Relaxed structures from a DFT study of these cases:
- NdGaO3 (Pnma)
- perovskite NdGaO3; stress-free
- ilmenite-type NdGaO3; stress-free
- 4H hexagonal NdGaO3; stress-free

They can include metastable forms, forms that only their symmetry keeps from distorting, and reference structures, such as a clean host or a free molecule. Many lattices were held, and may come from another functional. Learned potentials proposed many of the starting structures, and made any amorphous part.

A crystal, started in the perovskite structure (NdGaO3), relaxed in PBEsol with the lattice free:
{"group": "Pnma", "cell": {"a": 5.537, "b": 7.705, "c": 5.409}, "sites": [["Ga", "4b", 0, 0, 0.5], ["Nd", "4c", 0.0507, 0.75, 0.9872], ["O", "4c", 0.0203, 0.25, 0.5849], ["O", "8d", 0.2081, 0.0455, 0.2089]]}

A crystal, started in the perovskite structure (NdGaO3), relaxed in r2SCAN+rVV10 with the lattice free:
{"group": "Pnma", "cell": {"a": 5.502, "b": 7.711, "c": 5.427}, "sites": [["Ga", "4b", 0, 0, 0.5], ["Nd", "4c", 0.0436, 0.75, 0.9895], ["O", "4c", 0.0171, 0.25, 0.5804], ["O", "8d", 0.2117, 0.0431, 0.2123]]}

A crystal, started in the perovskite structure (NdGaO3), relaxed in LDA with the lattice free:
{"group": "Pnma", "cell": {"a": 5.471, "b": 7.636, "c": 5.369}, "sites": [["Ga", "4b", 0, 0, 0.5], ["Nd", "4c", 0.0482, 0.75, 0.9881], ["O", "4c", 0.0182, 0.25, 0.5824], ["O", "8d", 0.2099, 0.0443, 0.2106]]}

A crystal, started in the ilmenite structure (NdGaO3), relaxed in PBEsol with the lattice free:
{"group": "R-3", "cell": {"a": 5.439, "c": 14.846}, "sites": [["Ga", "6c", 0, 0, 0.3459], ["Nd", "6c", 0, 0, 0.1285], ["O", "18f", 0.0163, 0.6147, 0.9234]]}

A crystal, started in the ilmenite structure (NdGaO3), loosely relaxed in r2SCAN+rVV10 with the lattice free:
{"group": "R-3", "cell": {"a": 5.429, "c": 14.902}, "sites": [["Ga", "6c", 0, 0, 0.3455], ["Nd", "6c", 0, 0, 0.1279], ["O", "18f", 0.0153, 0.613, 0.9239]]}

A crystal, started in the ilmenite structure (NdGaO3), loosely relaxed in LDA with the lattice free:
{"group": "R-3", "cell": {"a": 5.391, "c": 14.705}, "sites": [["Ga", "6c", 0, 0, 0.3459], ["Nd", "6c", 0, 0, 0.1281], ["O", "18f", 0.0162, 0.6125, 0.9233]]}

A crystal, started in the hexagonal perovskite structure (NdGaO3), relaxed in PBEsol with the lattice free:
{"group": "P31c", "cell": {"a": 5.494, "c": 9.304}, "sites": [["Ga", "2b", "1/3", "2/3", 0.1016], ["Ga", "2b", "1/3", "2/3", 0.3793], ["Nd", "2a", 0, 0, 0.0472], ["Nd", "2b", "1/3", "2/3", 0.7681], ["O", "6c", 0.0076, 0.4187, 0.9811], ["O", "6c", 0.0973, 0.7466, 0.2323]]}

A crystal, started in the hexagonal perovskite structure (NdGaO3), loosely relaxed in r2SCAN+rVV10 with the lattice free:
{"group": "P31c", "cell": {"a": 5.493, "c": 9.167}, "sites": [["Ga", "2b", "1/3", "2/3", 0.1022], ["Ga", "2b", "1/3", "2/3", 0.3792], ["Nd", "2a", 0, 0, 0.0365], ["Nd", "2b", "1/3", "2/3", 0.7593], ["O", "6c", 0.0042, 0.4239, 0.9851], ["O", "6c", 0.1005, 0.7525, 0.2347]]}

A crystal, started in the hexagonal perovskite structure (NdGaO3), loosely relaxed in LDA with the lattice free:
{"group": "P31c", "cell": {"a": 5.444, "c": 9.125}, "sites": [["Ga", "2b", "1/3", "2/3", 0.102], ["Ga", "2b", "1/3", "2/3", 0.3794], ["Nd", "2a", 0, 0, 0.0405], ["Nd", "2b", "1/3", "2/3", 0.7629], ["O", "6c", 0.0059, 0.4226, 0.9834], ["O", "6c", 0.0994, 0.7519, 0.2339]]}
